Relaxed structures from a DFT study of the (30-35) twin boundary in WC-type TaN

They can include metastable forms and reference structures, such as a clean host or a free molecule. Learned potentials proposed many of the starting structures, and made any amorphous part.

One form of the boundary (54 N and 54 Ta atoms), relaxed in r2SCAN:
108
Lattice="2.9365 0 0 1.4683 15.3811 0 0 0 26.4907" pbc="T T T"
N 1.468 2.603 0.137
Ta 1.468 0.389 0.372
N 1.468 8.435 0.595
Ta 1.468 6.213 0.84
N 1.468 14.268 1.088
Ta 1.468 12.076 1.299
N 2.937 4.708 1.557
Ta 2.937 2.483 1.801
N 2.937 10.563 1.991
Ta 2.937 8.324 2.248
N 1.468 0.971 2.539
Ta 2.937 14.154 2.778
N 1.468 6.824 3.013
Ta 1.468 4.629 3.214
N 1.468 12.664 3.465
Ta 1.468 10.432 3.638
N 2.937 3.089 3.878
Ta 2.937 0.842 4.246
N 2.937 8.958 4.236
Ta 2.937 6.785 4.726
N 2.937 14.75 5.012
Ta 2.937 12.523 5.175
N 1.468 5.231 5.304
Ta 1.468 2.947 5.504
N 1.468 11.064 5.744
Ta 2.937 9.591 6.138
N 2.937 1.613 6.388
Ta 1.468 14.621 6.752
Ta 2.937 4.888 6.905
N 2.937 13.112 7.155
Ta 1.468 7.953 7.856
N 1.468 5.879 7.97
N 1.468 0.071 8.166
Ta 1.468 2.165 8.217
N 2.937 9.658 8.497
Ta 2.937 11.899 8.757
N 2.937 3.712 9.049
Ta 2.937 5.938 9.452
Ta 2.937 0.06 9.725
N 1.468 13.244 9.691
N 1.468 7.495 10.098
Ta 1.468 9.698 10.191
N 1.468 1.582 10.469
Ta 1.468 3.769 10.714
N 2.937 11.157 10.972
Ta 2.937 13.361 11.237
N 2.937 5.307 11.497
Ta 2.937 7.586 11.724
N 1.468 14.877 11.942
Ta 2.937 1.684 12.147
N 1.468 9.075 12.408
Ta 1.468 11.262 12.652
N 1.468 3.2 12.874
Ta 1.468 5.422 13.12
N 2.937 12.778 13.383
Ta 2.937 14.992 13.617
N 2.937 6.946 13.84
Ta 2.937 9.168 14.086
N 2.937 1.113 14.334
Ta 2.937 3.306 14.544
N 1.468 10.674 14.803
Ta 1.468 12.899 15.047
N 1.468 4.818 15.237
Ta 1.468 7.057 15.493
N 2.937 14.41 15.785
Ta 1.468 1.227 16.023
N 2.937 8.557 16.258
Ta 2.937 10.753 16.459
N 2.937 2.718 16.71
Ta 2.937 4.949 16.884
N 1.468 12.292 17.123
N 1.468 6.423 17.482
Ta 1.468 14.539 17.491
Ta 1.468 8.596 17.971
N 1.468 0.631 18.257
Ta 1.468 2.858 18.42
N 2.937 10.15 18.549
Ta 2.937 12.434 18.749
N 2.937 4.317 18.99
Ta 1.468 5.79 19.384
N 1.468 13.768 19.633
Ta 2.937 0.76 19.998
Ta 1.468 10.493 20.15
N 1.468 2.27 20.401
Ta 2.937 7.428 21.102
N 2.937 9.502 21.215
N 2.937 15.31 21.411
Ta 2.937 13.216 21.463
N 1.468 5.723 21.742
Ta 1.468 3.482 22.003
N 1.468 11.669 22.294
Ta 1.468 9.443 22.698
N 2.937 2.137 22.936
Ta 1.468 15.321 22.971
N 2.937 7.886 23.344
Ta 2.937 5.683 23.436
N 2.937 13.799 23.714
Ta 2.937 11.612 23.96
N 1.468 4.224 24.217
Ta 1.468 2.02 24.482
N 1.468 10.074 24.742
Ta 1.468 7.795 24.969
N 2.937 0.504 25.187
Ta 1.468 13.697 25.392
N 2.937 6.306 25.654
Ta 2.937 4.119 25.897
N 2.937 12.181 26.119
Ta 2.937 9.959 26.365

One form of the boundary (54 N and 54 Ta atoms), relaxed in r2SCAN:
108
Lattice="2.9365 0 0 1.4683 15.3811 0 0 0 26.6156" pbc="T T T"
N 2.937 14.289 0.199
Ta 2.937 12.105 0.407
N 1.468 4.711 0.594
Ta 1.468 2.492 0.887
N 1.468 10.588 1.091
Ta 1.468 8.346 1.289
N 2.937 0.992 1.654
Ta 1.468 14.181 1.904
N 2.937 6.824 2.002
Ta 2.937 4.63 2.254
N 2.937 12.675 2.597
Ta 2.937 10.44 2.745
N 1.468 3.114 2.984
N 1.468 8.938 3.302
Ta 1.468 0.897 3.377
Ta 1.468 6.766 3.649
N 1.468 14.78 4.147
N 2.937 5.289 4.337
Ta 1.468 12.517 4.302
Ta 2.937 3.068 4.625
N 2.937 11.005 4.866
Ta 1.468 9.477 5.238
N 1.468 1.738 5.507
N 1.468 7.377 5.65
Ta 2.937 14.634 5.871
Ta 1.468 5.143 6.029
N 1.468 13.119 6.28
Ta 2.937 7.824 7.091
N 2.937 0.111 7.272
Ta 2.937 2.223 7.312
N 1.468 9.577 7.633
Ta 1.468 11.894 7.874
N 1.468 3.748 8.172
Ta 1.468 5.885 8.636
Ta 1.468 0.078 8.842
N 2.937 13.25 8.806
N 2.937 7.451 9.247
Ta 2.937 9.679 9.325
N 2.937 1.572 9.622
Ta 2.937 3.748 9.86
N 1.468 11.154 10.08
Ta 1.468 13.364 10.361
N 1.468 5.261 10.672
Ta 1.468 7.56 10.856
N 2.937 14.869 11.081
Ta 1.468 1.665 11.302
N 2.937 9.065 11.525
Ta 2.937 11.263 11.771
N 2.937 3.172 12.04
Ta 2.937 5.387 12.273
N 1.468 12.775 12.514
Ta 1.468 14.978 12.774
N 1.468 6.92 12.962
Ta 1.468 9.162 13.188
N 1.468 1.092 13.507
Ta 1.468 3.276 13.715
N 2.937 10.67 13.901
Ta 2.937 12.889 14.194
N 2.937 4.793 14.399
Ta 2.937 7.035 14.597
N 1.468 14.389 14.962
Ta 2.937 1.2 15.212
N 1.468 8.557 15.31
Ta 1.468 10.752 15.562
N 1.468 2.706 15.905
Ta 1.468 4.941 16.052
N 2.937 12.267 16.292
N 2.937 6.443 16.61
Ta 2.937 14.485 16.685
Ta 2.937 8.615 16.957
N 2.937 0.601 17.454
Ta 2.937 2.864 17.609
N 1.468 10.092 17.645
Ta 1.468 12.313 17.933
N 1.468 4.376 18.173
Ta 2.937 5.905 18.546
N 2.937 13.643 18.815
N 2.937 8.004 18.958
Ta 1.468 0.747 19.179
Ta 2.937 10.239 19.337
N 2.937 2.263 19.588
Ta 1.468 7.557 20.399
Ta 1.468 13.158 20.62
N 1.468 15.27 20.58
N 2.937 5.804 20.941
Ta 2.937 3.487 21.182
N 2.937 11.633 21.48
Ta 2.937 9.496 21.944
N 1.468 2.131 22.114
Ta 2.937 15.303 22.15
Ta 1.468 5.702 22.633
N 1.468 7.93 22.555
N 1.468 13.809 22.93
Ta 1.468 11.634 23.168
N 2.937 4.227 23.388
Ta 2.937 2.017 23.669
N 2.937 10.12 23.98
Ta 2.937 7.821 24.163
N 1.468 0.512 24.389
Ta 2.937 13.716 24.609
N 1.468 6.316 24.833
Ta 1.468 4.118 25.079
N 1.468 12.209 25.348
Ta 1.468 9.994 25.581
N 2.937 2.606 25.821
Ta 2.937 0.403 26.082
N 2.937 8.461 26.27
Ta 2.937 6.219 26.496

One form of the boundary (56 N and 56 Ta atoms), relaxed in r2SCAN:
112
Lattice="2.9365 0 0 1.4683 15.3811 0 0 0 27.3777" pbc="T T T"
Ta 2.937 1.241 0.175
N 2.937 9.329 0.369
Ta 2.937 7.086 0.657
N 2.937 15.132 0.879
Ta 2.937 12.955 1.071
N 1.468 5.555 1.395
Ta 1.468 3.317 1.656
N 1.468 11.443 1.771
Ta 1.468 9.221 2.016
N 2.937 1.823 2.388
Ta 1.468 15.026 2.585
N 2.937 7.694 2.755
Ta 2.937 5.448 3.036
N 2.937 13.541 3.256
Ta 2.937 11.331 3.426
N 1.468 3.926 3.791
Ta 1.468 1.706 4.097
N 1.468 9.813 4.132
Ta 1.468 7.613 4.39
N 2.937 0.219 4.852
Ta 1.468 13.376 4.944
N 2.937 6.076 5.101
Ta 2.937 3.837 5.463
N 2.937 11.931 5.454
Ta 2.937 9.803 5.804
N 1.468 2.386 6.25
N 1.468 8.25 6.476
Ta 1.468 0.17 6.672
Ta 1.468 5.965 6.723
Ta 2.937 12.692 7.464
N 2.937 4.61 7.617
N 2.937 10.57 7.71
Ta 2.937 2.341 7.944
Ta 2.937 7.948 8.063
N 1.468 14.377 8.176
N 1.468 8.749 9.236
Ta 1.468 10.848 9.199
N 1.468 2.964 9.364
Ta 1.468 5.085 9.432
N 2.937 12.43 9.793
Ta 2.937 14.657 9.854
N 2.937 6.572 10.288
N 2.937 0.696 10.726
Ta 2.937 8.803 10.708
Ta 2.937 2.935 10.897
N 1.468 10.359 11.362
Ta 1.468 12.567 11.455
N 1.468 4.446 11.657
Ta 1.468 6.633 11.936
N 2.937 14.033 12.161
Ta 1.468 0.815 12.348
N 2.937 8.168 12.74
Ta 2.937 10.46 12.979
N 2.937 2.326 13.071
Ta 2.937 4.529 13.323
N 1.468 11.958 13.666
Ta 1.468 14.14 13.864
N 1.468 6.052 14.058
Ta 1.468 8.295 14.346
N 1.468 0.249 14.568
Ta 1.468 2.426 14.76
N 2.937 9.826 15.084
Ta 2.937 12.065 15.345
N 2.937 3.938 15.459
Ta 2.937 6.16 15.704
N 1.468 13.558 16.077
Ta 2.937 0.355 16.274
N 1.468 7.687 16.444
Ta 1.468 9.933 16.725
N 1.468 1.841 16.945
Ta 1.468 4.05 17.115
N 2.937 11.455 17.48
N 2.937 5.568 17.821
Ta 2.937 13.675 17.785
Ta 2.937 7.768 18.079
N 1.468 15.162 18.541
Ta 2.937 2.005 18.633
N 1.468 9.305 18.79
N 1.468 3.45 19.143
Ta 1.468 11.544 19.152
Ta 1.468 5.578 19.492
N 2.937 12.996 19.939
N 2.937 7.131 20.165
Ta 2.937 9.416 20.412
Ta 2.937 15.211 20.361
Ta 1.468 2.689 21.152
N 1.468 10.771 21.305
N 1.468 4.811 21.398
Ta 1.468 13.04 21.633
Ta 1.468 7.433 21.752
N 2.937 1.004 21.865
Ta 2.937 4.533 22.887
N 2.937 6.632 22.925
Ta 2.937 10.296 23.121
N 2.937 12.417 23.053
Ta 1.468 0.724 23.543
N 1.468 2.951 23.482
N 1.468 8.809 23.976
Ta 1.468 6.578 24.397
N 1.468 14.685 24.415
Ta 1.468 12.446 24.586
Ta 2.937 2.814 25.144
N 2.937 5.022 25.051
N 2.937 10.935 25.346
Ta 2.937 8.748 25.625
N 1.468 1.348 25.85
Ta 2.937 14.566 26.036
N 1.468 7.213 26.429
Ta 1.468 4.921 26.668
N 1.468 13.056 26.759
Ta 1.468 10.852 27.012
N 2.937 3.423 27.354

The cleaved cell (54 N and 54 Ta atoms, net moment 1 μB), relaxed in r2SCAN:
108
Lattice="2.9365 0 0 1.4683 15.3811 0 0 0 39.4907" pbc="T T F"
N 1.469 0.37 6.542
Ta 1.469 2.254 6.691
N 2.937 9.917 7.005
Ta 2.937 11.799 7.166
N 2.937 3.768 7.51
Ta 2.937 5.888 7.687
Ta 2.937 0.06 8.025
N 1.469 13.273 7.99
N 1.469 7.387 8.398
Ta 1.469 9.604 8.488
N 1.469 1.617 8.829
Ta 1.469 3.813 9.082
N 2.937 11.162 9.292
Ta 2.937 13.38 9.553
N 2.937 5.335 9.766
Ta 2.937 7.534 9.994
N 1.469 14.895 10.26
Ta 2.937 1.696 10.483
N 1.469 9.053 10.701
Ta 1.469 11.257 10.946
N 1.469 3.211 11.219
Ta 1.469 5.428 11.442
N 2.937 12.775 11.697
Ta 2.937 14.993 11.931
N 2.937 6.943 12.149
Ta 2.937 9.156 12.371
N 2.937 1.115 12.66
Ta 2.937 3.312 12.872
N 1.469 10.661 13.103
Ta 1.469 12.892 13.351
N 1.469 4.822 13.561
Ta 1.469 7.058 13.802
N 2.937 14.406 14.097
Ta 1.469 1.224 14.343
N 2.937 8.554 14.563
Ta 2.937 10.744 14.758
N 2.937 2.718 15.032
Ta 2.937 4.952 15.205
N 1.469 12.283 15.429
N 1.469 6.428 15.796
Ta 1.469 14.53 15.801
Ta 1.469 8.596 16.275
N 1.469 0.625 16.568
Ta 1.469 2.857 16.737
N 2.937 10.144 16.858
Ta 2.937 12.422 17.055
N 2.937 4.317 17.312
Ta 1.469 5.79 17.695
N 1.469 13.755 17.938
Ta 2.937 0.753 18.304
Ta 1.469 10.484 18.465
N 1.469 2.261 18.712
Ta 2.937 7.422 19.423
N 2.937 9.49 19.532
N 2.937 15.299 19.711
Ta 2.937 13.202 19.769
N 1.469 5.729 20.059
Ta 1.469 3.488 20.302
N 1.469 11.653 20.601
Ta 1.469 9.428 21.018
N 2.937 2.142 21.23
Ta 1.469 15.315 21.266
N 2.937 7.878 21.671
Ta 2.937 5.684 21.756
N 2.937 13.786 22.004
Ta 2.937 11.593 22.27
N 1.469 4.229 22.526
Ta 1.469 2.028 22.77
N 1.469 10.054 23.065
Ta 1.469 7.784 23.306
N 2.937 0.503 23.46
Ta 1.469 13.683 23.679
N 2.937 6.303 23.994
Ta 2.937 4.127 24.21
N 2.937 12.163 24.414
Ta 2.937 9.937 24.698
N 1.469 2.614 24.912
Ta 1.469 0.395 25.123
N 1.469 8.418 25.438
Ta 1.469 6.201 25.688
N 1.469 14.263 25.825
Ta 1.469 12.055 26.083
N 2.937 4.706 26.396
Ta 2.937 2.502 26.577
N 2.937 10.552 26.812
Ta 2.937 8.307 27.106
N 1.469 0.986 27.241
Ta 2.937 14.143 27.493
N 1.469 6.818 27.869
Ta 1.469 4.589 28.085
N 1.469 12.66 28.238
Ta 1.469 10.461 28.47
N 2.937 3.072 28.735
Ta 2.937 0.861 28.892
N 2.937 8.986 29.084
N 2.937 14.765 29.539
Ta 2.937 6.732 29.644
Ta 2.937 12.599 29.976
N 1.469 5.13 30.151
Ta 1.469 2.821 30.46
N 1.469 11.15 30.602
N 2.937 1.398 30.949
Ta 2.937 9.663 30.926
Ta 1.469 14.711 31.302
Ta 2.937 5.005 31.856
N 2.937 13.681 31.981
Ta 1.469 7.604 32.218
N 1.469 5.744 32.948

The cleaved cell (54 N and 54 Ta atoms), relaxed in r2SCAN:
108
Lattice="2.9365 0 0 1.4683 15.3811 0 0 0 39.4907" pbc="T T F"
N 2.937 12.801 6.806
Ta 2.937 4.36 6.924
Ta 1.469 13.86 7.434
N 1.469 5.871 7.65
Ta 1.469 8.006 7.84
N 1.469 0.078 8.064
Ta 1.469 2.226 8.223
N 2.937 9.525 8.558
Ta 2.937 11.645 8.678
N 2.937 3.741 8.982
Ta 2.937 5.931 9.248
N 1.469 13.247 9.424
Ta 2.937 0.134 9.687
N 1.469 7.451 9.931
Ta 1.469 9.634 10.173
N 1.469 1.635 10.409
Ta 1.469 3.816 10.647
N 2.937 11.173 10.864
Ta 2.937 13.372 11.102
N 2.937 5.329 11.378
Ta 2.937 7.546 11.617
N 1.469 14.88 11.842
Ta 2.937 1.714 12.082
N 1.469 9.063 12.32
Ta 1.469 11.277 12.548
N 1.469 3.221 12.795
Ta 1.469 5.436 13.031
N 2.937 12.785 13.26
Ta 2.937 14.998 13.517
N 2.937 6.954 13.743
Ta 2.937 9.171 13.985
N 2.937 1.122 14.241
Ta 2.937 3.323 14.465
N 1.469 10.681 14.697
Ta 1.469 12.907 14.944
N 1.469 4.834 15.148
Ta 1.469 7.069 15.402
N 2.937 14.418 15.679
Ta 1.469 1.237 15.931
N 2.937 8.568 16.158
Ta 2.937 10.762 16.359
N 2.937 2.728 16.619
Ta 2.937 4.965 16.796
N 1.469 12.302 17.02
N 1.469 6.437 17.391
Ta 1.469 14.547 17.392
Ta 1.469 8.611 17.877
N 1.469 0.641 18.157
Ta 1.469 2.871 18.326
N 2.937 10.165 18.452
Ta 2.937 12.444 18.65
N 2.937 4.331 18.897
Ta 1.469 5.807 19.3
N 1.469 13.778 19.529
Ta 2.937 0.772 19.898
Ta 1.469 10.506 20.058
N 1.469 2.279 20.304
Ta 2.937 7.444 21.01
N 2.937 9.518 21.124
N 2.937 15.32 21.308
Ta 2.937 13.226 21.366
N 1.469 5.742 21.649
Ta 1.469 3.504 21.9
N 1.469 11.68 22.199
Ta 1.469 9.456 22.608
N 2.937 2.157 22.831
Ta 1.469 15.336 22.866
Ta 2.937 5.703 23.344
N 2.937 7.902 23.259
N 2.937 13.81 23.607
Ta 2.937 11.621 23.867
N 1.469 4.244 24.118
Ta 1.469 2.04 24.373
N 1.469 10.082 24.658
Ta 1.469 7.811 24.886
N 2.937 0.521 25.068
Ta 1.469 13.711 25.284
N 2.937 6.323 25.568
Ta 2.937 4.135 25.799
N 2.937 12.189 26.018
Ta 2.937 9.967 26.286
N 1.469 2.623 26.519
Ta 1.469 0.412 26.743
N 1.469 8.447 27.025
Ta 1.469 6.227 27.245
N 1.469 14.289 27.439
Ta 1.469 12.087 27.683
N 2.937 4.724 27.937
Ta 2.937 2.496 28.196
N 2.937 10.569 28.413
Ta 2.937 8.33 28.686
N 1.469 0.999 28.928
Ta 2.937 14.195 29.117
N 1.469 6.835 29.423
Ta 1.469 4.626 29.602
N 1.469 12.676 29.823
Ta 1.469 10.483 30.068
N 2.937 3.13 30.248
Ta 2.937 0.84 30.663
N 2.937 8.957 30.692
Ta 2.937 6.643 31.138
N 2.937 14.737 31.176
Ta 2.937 12.665 31.489
N 1.469 5.251 31.645
Ta 1.469 3.043 31.99
N 1.469 11.299 32.283
Ta 2.937 9.734 32.451
N 2.937 2.037 32.685
